Relaxed structures from a DFT study of Be on In's site at the In core of the 90° Shockley partial in InP (F-43m)

They can include metastable forms and reference structures, such as a clean host or a free molecule. Learned potentials proposed many of the starting structures, and made any amorphous part.

The defect in the dipole's cell (BeIn287P288, charge +3), relaxed in r2SCAN:
576
Lattice="20.4103 -20.5032 0.021 22.9027 20.5032 -0.0398 0 0 16.707" pbc="T T T"
P 11.421 -10.682 0.012
P 25.887 -10.661 0.005
In 21.093 -9.823 0.004
In 28.298 -9.846 0.025
P 21.138 -7.264 0.011
P 28.311 -7.288 0.018
In 16.332 -6.399 0.006
In 23.548 -6.4 0.009
In 30.704 -6.432 0.033
P 30.782 -3.867 0.014
P 37.699 -3.924 -0.006
P 16.467 -3.837 0.01
P 23.689 -3.84 0.008
In 18.921 -2.986 0.015
In 26.098 -2.965 -0.002
P 19.286 -0.444 0.024
In 21.715 0.438 -0.005
P 36.89 2.934 -0.017
P 22.047 2.983 0.002
In 17.362 3.921 0.033
In 24.473 3.855 -0.008
P 31.883 6.349 0.032
P 24.591 6.411 -0.004
P 17.439 6.457 0.022
In 34.308 7.234 -0.017
In 12.674 7.292 0.003
In 19.836 7.287 0.005
In 27.014 7.251 -0.003
P 12.655 9.822 -0.001
P 19.841 9.836 0.008
P 27.051 9.816 -0.013
In 15.051 10.647 0.042
In 22.238 10.689 -0.011
In 29.471 10.66 -0.003
P 22.184 13.248 -0.021
P 29.443 13.232 -0.029
In 17.397 14.033 -0.005
In 24.586 14.091 -0.033
P 14.97 3.142 0.053
In 31.865 3.768 0.107
In 10.323 3.984 0.092
P 15.011 13.191 0.093
In 33.186 -3.088 0.289
In 14.489 0.645 0.279
P 33.936 -0.615 0.896
In 11.991 0.805 1.599
P 36.011 -0.63 1.731
P 12.742 -3.709 1.99
P 30.04 -0.501 2.008
P 7.159 -0.439 2.046
In 4.694 0.446 2.036
In 25.363 0.439 1.999
In 40.869 0.447 2.013
P 20.847 16.644 2.046
In 23.23 17.509 2.031
P 22.882 20.061 1.999
P 17.646 -17.508 2.073
In 20.053 -16.646 2.073
P 19.924 -14.095 2.082
P 27.113 -14.055 2.079
In 15.032 -13.272 2.089
In 22.326 -13.237 2.082
P 15.038 -10.689 2.09
P 22.292 -10.684 2.088
P 29.467 -10.721 2.113
In 31.861 -9.894 2.109
In 10.216 -9.794 2.104
In 17.465 -9.827 2.094
In 24.69 -9.819 2.092
P 31.846 -7.36 2.103
P 17.515 -7.257 2.106
P 24.722 -7.268 2.094
P 10.236 -7.2 2.085
In 19.945 -6.407 2.101
In 27.124 -6.427 2.093
In 12.67 -6.31 2.053
P 27.224 -3.87 2.083
P 5.217 -3.844 2.082
P 20.089 -3.845 2.111
In 36.515 -3.143 2.098
In 7.64 -2.999 2.103
In 22.518 -2.972 2.092
In 29.62 -3.042 2.097
In 15.277 -2.946 2.086
P 22.911 -0.429 2.07
In 18.209 0.436 2.15
P 4.466 2.994 2.068
P 18.482 2.983 2.11
P 25.694 2.985 2.068
In 35.548 3.712 2.071
In 28.154 3.813 2.072
In 6.836 3.918 2.082
In 20.886 3.852 2.099
In 13.726 4 2.107
P 35.512 6.31 2.06
P 20.998 6.407 2.094
P 28.238 6.382 2.079
P 13.847 6.516 2.108
In 9.122 7.235 2.134
In 30.673 7.22 2.124
In 16.254 7.287 2.111
In 23.401 7.271 2.087
P 16.249 9.824 2.125
P 23.433 9.831 2.08
P 30.705 9.806 2.086
In 18.641 10.671 2.099
In 25.843 10.679 2.075
P 18.59 13.221 2.094
P 25.807 13.244 2.06
In 20.975 14.086 2.071
In 28.22 14.089 2.06
In 34.226 -6.535 2.229
P 15.803 -0.439 2.184
P 33.035 2.878 2.245
P 11.325 3.187 2.265
P 34.166 -3.998 2.412
In 32.347 0.41 2.646
P 12.053 -0.358 3.97
P 39.578 -0.44 4.027
In 28.815 0.421 4.04
In 37.09 0.426 3.976
In 11.586 -2.896 4.131
P 3.562 -0.459 4.12
P 26.424 -0.445 4.138
In 1.142 0.437 4.122
In 7.929 0.783 4.086
P 14.889 2.993 4.149
P 36.863 2.969 4.138
P 8.233 3.246 4.126
In 39.301 3.839 4.115
Be 10.332 3.962 4.104
P 10.275 6.177 4.139
P 29.5 13.288 4.143
In 24.576 14.08 4.146
P 24.444 16.641 4.123
In 19.638 17.521 4.122
P 21.255 -17.518 4.161
In 23.642 -16.646 4.159
P 16.283 -14.103 4.171
P 23.519 -14.101 4.169
In 18.702 -13.246 4.169
In 25.907 -13.234 4.168
P 11.423 -10.694 4.185
P 18.68 -10.686 4.177
P 25.862 -10.691 4.178
In 28.262 -9.868 4.18
In 13.835 -9.784 4.172
In 21.094 -9.83 4.177
P 21.139 -7.272 4.184
P 28.251 -7.332 4.184
P 13.865 -7.193 4.161
In 30.662 -6.588 4.194
In 16.317 -6.376 4.194
In 23.547 -6.406 4.181
In 9.022 -6.308 4.173
P 30.639 -4.068 4.17
P 37.705 -3.909 4.199
P 16.427 -3.808 4.212
P 23.68 -3.85 4.179
P 9.053 -3.689 4.155
In 3.938 -3.01 4.157
In 18.899 -2.973 4.197
In 26.088 -2.993 4.17
In 14.597 0.443 4.238
In 21.759 0.435 4.191
P 29.349 2.94 4.184
P 22.069 2.983 4.179
In 17.297 3.84 4.187
In 24.493 3.848 4.161
P 31.878 6.341 4.236
P 17.404 6.394 4.195
P 24.609 6.41 4.168
In 12.58 7.242 4.183
In 34.31 7.218 4.155
In 19.804 7.25 4.181
In 27.029 7.264 4.164
P 12.622 9.788 4.186
P 19.829 9.805 4.18
P 27.074 9.835 4.159
In 15.03 10.597 4.219
In 22.224 10.671 4.169
In 29.495 10.699 4.166
P 22.177 13.231 4.157
In 17.387 14.037 4.187
P 19.314 -0.435 4.258
In 31.847 3.76 4.328
P 15.02 13.14 4.268
In 32.924 -3.122 4.491
P 32.244 -0.635 5.127
P 30.164 -0.634 5.951
P 11.309 3.278 5.993
P 36.129 -0.502 6.123
In 40.815 0.435 6.12
In 11.333 0.796 6.066
P 22.851 20.063 6.148
P 17.619 -17.515 6.246
In 20.033 -16.655 6.246
P 29.468 -10.718 6.249
P 5.223 -3.843 6.234
In 29.58 -3.128 6.243
In 7.641 -2.981 6.201
P 7.165 -0.419 6.159
In 4.705 0.451 6.193
P 4.472 2.997 6.201
In 28.119 3.843 6.246
In 6.843 3.918 6.177
In 13.781 3.92 6.228
P 35.562 6.398 6.245
In 9.124 7.236 6.151
In 25.846 10.673 6.246
P 25.81 13.24 6.232
In 20.972 14.09 6.241
In 28.223 14.088 6.225
P 20.837 16.649 6.213
In 23.222 17.512 6.206
P 19.912 -14.101 6.26
P 27.116 -14.054 6.253
In 15.075 -13.226 6.262
In 22.316 -13.243 6.258
P 15.054 -10.655 6.259
P 22.283 -10.69 6.269
In 31.856 -9.869 6.289
In 10.217 -9.8 6.272
In 17.482 -9.818 6.266
In 24.682 -9.828 6.264
P 17.529 -7.256 6.27
P 24.708 -7.278 6.273
P 31.846 -7.334 6.303
P 10.233 -7.204 6.263
In 27.113 -6.455 6.276
In 19.955 -6.407 6.273
In 12.669 -6.327 6.267
P 27.188 -3.902 6.271
P 20.097 -3.849 6.276
P 12.737 -3.727 6.274
In 22.524 -2.979 6.271
In 36.508 -3.049 6.269
In 15.246 -2.922 6.317
P 22.914 -0.438 6.281
In 18.074 0.44 6.327
In 25.332 0.452 6.256
P 18.465 2.977 6.273
P 25.675 2.995 6.261
In 20.88 3.841 6.263
In 35.645 3.837 6.269
P 20.995 6.4 6.266
P 28.227 6.403 6.26
P 13.837 6.454 6.252
In 30.66 7.245 6.301
In 16.238 7.267 6.28
In 23.402 7.262 6.255
P 16.242 9.808 6.304
P 23.435 9.824 6.254
P 30.7 9.822 6.261
In 18.637 10.653 6.266
P 18.594 13.202 6.264
In 34.238 -6.526 6.368
P 15.583 -0.373 6.438
P 33.223 2.937 6.425
P 34.192 -3.983 6.484
In 33.845 0.461 6.814
P 10.565 -0.446 8.128
In 29.113 0.43 8.194
In 37.366 0.402 8.157
In 10.319 3.996 8.231
P 21.267 -17.516 8.323
In 23.661 -16.646 8.31
P 23.534 -14.097 8.339
In 25.915 -13.203 8.329
P 25.887 -10.661 8.349
In 28.298 -9.846 8.338
P 13.887 -7.221 8.344
In 8.956 -6.401 8.347
P 37.698 -3.924 8.347
P 8.872 -3.825 8.322
In 3.965 -3.01 8.326
In 11.301 -2.956 8.274
P 3.57 -0.457 8.279
P 39.759 -0.453 8.259
P 26.62 -0.436 8.27
In 1.121 0.435 8.282
In 8.211 0.526 8.277
P 36.89 2.934 8.337
P 29.384 2.97 8.312
P 7.968 3.05 8.296
P 14.964 3.114 8.331
In 24.475 3.856 8.348
In 39.303 3.852 8.311
P 10.263 6.51 8.31
In 34.309 7.234 8.338
In 12.672 7.293 8.339
P 12.656 9.822 8.348
P 27.052 9.817 8.341
In 22.236 10.688 8.341
In 29.472 10.663 8.35
P 22.184 13.247 8.33
P 29.445 13.235 8.323
In 17.397 14.033 8.348
In 24.586 14.091 8.319
P 24.461 16.653 8.294
In 19.643 17.494 8.31
P 16.287 -14.092 8.354
In 18.705 -13.237 8.352
P 11.421 -10.682 8.366
P 18.679 -10.676 8.36
In 13.842 -9.803 8.355
In 21.093 -9.822 8.358
P 21.137 -7.263 8.367
P 28.311 -7.288 8.357
In 16.333 -6.4 8.363
In 23.548 -6.399 8.362
In 30.704 -6.43 8.379
P 30.782 -3.866 8.365
P 16.47 -3.839 8.368
P 23.688 -3.839 8.363
In 18.923 -2.987 8.371
In 26.098 -2.965 8.352
P 19.294 -0.445 8.38
In 21.721 0.438 8.35
P 22.049 2.984 8.358
In 17.356 3.911 8.354
P 31.884 6.349 8.386
P 17.435 6.448 8.368
P 24.592 6.411 8.35
In 19.832 7.283 8.355
In 27.015 7.252 8.351
P 19.84 9.833 8.358
In 15.052 10.647 8.392
P 15.011 13.19 8.445
In 31.865 3.768 8.462
In 33.186 -3.087 8.64
In 14.555 0.607 8.604
P 33.936 -0.614 9.249
In 12.052 0.678 9.87
P 36.011 -0.627 10.085
P 12.736 -3.694 10.332
P 11.447 3.109 10.326
P 22.889 20.064 10.349
P 17.653 -17.505 10.423
In 20.061 -16.646 10.418
P 19.928 -14.095 10.433
P 27.099 -14.046 10.425
In 15.033 -13.271 10.444
In 22.329 -13.239 10.428
P 15.039 -10.687 10.446
P 22.295 -10.686 10.44
P 29.458 -10.672 10.448
In 24.693 -9.821 10.439
P 24.724 -7.269 10.445
P 10.235 -7.195 10.436
In 27.127 -6.432 10.439
In 12.668 -6.3 10.404
P 5.211 -3.85 10.431
P 27.226 -3.874 10.434
In 7.637 -3.021 10.443
In 22.518 -2.972 10.448
In 29.62 -3.042 10.448
In 15.276 -2.947 10.442
P 7.147 -0.465 10.356
P 30.04 -0.501 10.361
P 22.909 -0.428 10.429
In 4.684 0.44 10.373
In 25.363 0.438 10.355
In 40.874 0.449 10.364
P 4.417 2.986 10.398
P 25.692 2.984 10.425
In 35.55 3.712 10.425
In 28.153 3.813 10.427
In 6.764 3.93 10.352
In 20.878 3.853 10.448
In 13.82 4 10.407
P 35.513 6.311 10.414
P 20.995 6.407 10.446
P 28.238 6.381 10.433
P 13.852 6.516 10.448
In 9.082 7.3 10.406
In 23.399 7.27 10.44
P 23.431 9.83 10.433
P 30.705 9.807 10.439
In 18.646 10.673 10.449
In 25.841 10.677 10.428
P 18.593 13.224 10.446
P 25.804 13.242 10.412
In 20.978 14.088 10.423
In 28.217 14.084 10.413
P 20.849 16.646 10.399
In 23.233 17.51 10.382
In 31.866 -9.88 10.45
In 10.215 -9.791 10.457
In 17.467 -9.826 10.451
P 17.515 -7.255 10.465
P 31.847 -7.348 10.453
In 19.945 -6.406 10.458
P 20.088 -3.843 10.47
In 36.517 -3.139 10.451
In 18.227 0.439 10.509
P 18.469 2.988 10.451
In 30.673 7.221 10.478
In 16.264 7.291 10.459
P 16.253 9.828 10.476
In 34.229 -6.529 10.579
P 15.826 -0.443 10.551
P 33.037 2.878 10.599
P 34.168 -3.993 10.765
In 32.347 0.411 10.999
P 12.048 -0.352 12.319
In 37.094 0.427 12.329
P 39.584 -0.435 12.381
In 28.815 0.419 12.394
In 7.845 0.677 12.446
P 21.25 -17.519 12.514
In 23.634 -16.644 12.513
P 16.287 -14.103 12.525
P 23.516 -14.1 12.523
In 18.707 -13.247 12.522
In 25.899 -13.228 12.522
P 11.423 -10.691 12.538
P 18.684 -10.687 12.531
P 25.861 -10.688 12.532
In 28.257 -9.858 12.535
In 13.834 -9.778 12.525
In 21.098 -9.833 12.531
P 21.142 -7.274 12.538
P 28.252 -7.324 12.538
P 13.86 -7.184 12.515
In 30.664 -6.585 12.547
In 23.55 -6.408 12.535
In 9.02 -6.31 12.526
P 30.64 -4.065 12.523
P 23.682 -3.852 12.533
P 9.046 -3.689 12.507
In 3.94 -3.013 12.511
In 26.092 -2.999 12.524
In 11.583 -2.897 12.482
P 3.569 -0.458 12.472
P 26.426 -0.449 12.492
In 1.146 0.437 12.475
P 29.349 2.939 12.537
P 14.887 2.998 12.501
P 22.057 2.985 12.533
P 36.868 2.971 12.491
P 7.948 3.151 12.485
In 17.303 3.844 12.539
In 24.485 3.847 12.515
In 39.309 3.84 12.468
In 10.37 3.943 12.461
P 17.403 6.398 12.547
P 24.606 6.409 12.521
P 10.271 6.47 12.499
In 34.31 7.221 12.508
In 12.666 7.317 12.536
In 19.805 7.253 12.535
In 27.027 7.262 12.517
P 12.644 9.846 12.538
P 19.829 9.808 12.533
P 27.072 9.834 12.512
In 22.225 10.672 12.522
In 29.494 10.698 12.519
P 22.177 13.232 12.511
P 29.498 13.286 12.497
In 17.399 14.05 12.54
In 24.577 14.081 12.499
P 24.445 16.642 12.476
In 19.645 17.528 12.475
In 16.313 -6.37 12.551
P 37.711 -3.898 12.552
P 16.42 -3.8 12.574
In 18.895 -2.967 12.554
P 19.309 -0.429 12.627
In 14.6 0.441 12.591
In 21.756 0.436 12.55
P 31.879 6.341 12.59
In 15.058 10.629 12.572
P 15.03 13.165 12.621
In 31.847 3.76 12.682
In 32.925 -3.12 12.844
P 32.244 -0.633 13.481
P 30.165 -0.634 14.305
P 36.13 -0.499 14.476
In 40.82 0.437 14.475
In 11.391 0.675 14.5
P 22.857 20.066 14.503
P 17.625 -17.514 14.603
In 20.04 -16.655 14.607
P 19.914 -14.102 14.616
P 27.102 -14.045 14.616
In 15.076 -13.225 14.614
In 22.318 -13.246 14.618
P 15.054 -10.654 14.61
P 22.286 -10.692 14.624
P 29.461 -10.671 14.623
In 10.216 -9.798 14.626
In 17.483 -9.818 14.618
In 24.684 -9.829 14.624
P 17.529 -7.255 14.622
P 24.711 -7.279 14.628
P 10.23 -7.202 14.618
In 27.116 -6.46 14.638
In 19.956 -6.407 14.625
In 12.665 -6.319 14.623
P 5.215 -3.853 14.591
P 27.19 -3.906 14.627
P 20.096 -3.85 14.629
P 12.724 -3.716 14.637
In 29.582 -3.129 14.599
In 7.637 -3.011 14.568
In 22.524 -2.98 14.624
In 36.511 -3.046 14.624
P 7.145 -0.454 14.554
P 22.914 -0.439 14.637
In 4.689 0.444 14.563
In 25.333 0.451 14.609
P 4.422 2.989 14.579
P 18.446 2.984 14.64
P 25.672 2.994 14.612
P 11.45 3.158 14.64
In 20.868 3.841 14.619
In 28.117 3.842 14.598
In 35.647 3.837 14.622
In 6.768 3.931 14.622
In 13.886 3.938 14.626
P 20.992 6.399 14.621
P 28.226 6.403 14.613
P 35.563 6.398 14.597
P 13.846 6.468 14.615
In 9.085 7.298 14.597
In 16.252 7.278 14.639
In 23.4 7.26 14.608
P 23.433 9.822 14.608
P 30.699 9.822 14.615
In 18.644 10.659 14.622
In 25.844 10.669 14.6
P 18.598 13.207 14.618
P 25.806 13.236 14.586
In 20.976 14.093 14.595
In 28.219 14.08 14.58
P 20.84 16.652 14.567
In 23.225 17.514 14.561
In 31.863 -9.858 14.654
P 31.848 -7.324 14.659
In 34.241 -6.519 14.725
In 15.233 -2.907 14.678
In 18.051 0.447 14.691
In 30.659 7.245 14.654
P 16.248 9.818 14.659
P 34.194 -3.978 14.838
P 15.547 -0.351 14.815
P 33.225 2.938 14.779
In 33.846 0.461 15.167
In 29.114 0.43 16.547
In 37.366 0.401 16.511
P 10.562 -0.457 16.578
P 39.76 -0.453 16.612
P 26.622 -0.436 16.622
In 1.12 0.434 16.644
P 24.461 16.653 16.65
P 21.265 -17.516 16.693
In 23.66 -16.647 16.708
P 16.287 -14.092 16.706
P 23.532 -14.098 16.703
In 18.705 -13.238 16.706
In 25.914 -13.203 16.711
P 18.679 -10.677 16.711
In 13.841 -9.803 16.706
P 13.886 -7.221 16.694
In 8.954 -6.406 16.707
P 8.87 -3.831 16.691
In 3.965 -3.011 16.687
In 11.299 -2.964 16.66
P 3.568 -0.458 16.653
In 8.204 0.52 16.653
P 7.97 3.045 16.673
P 29.384 2.97 16.664
In 39.302 3.852 16.665
P 10.267 6.5 16.688
In 19.644 17.494 16.664
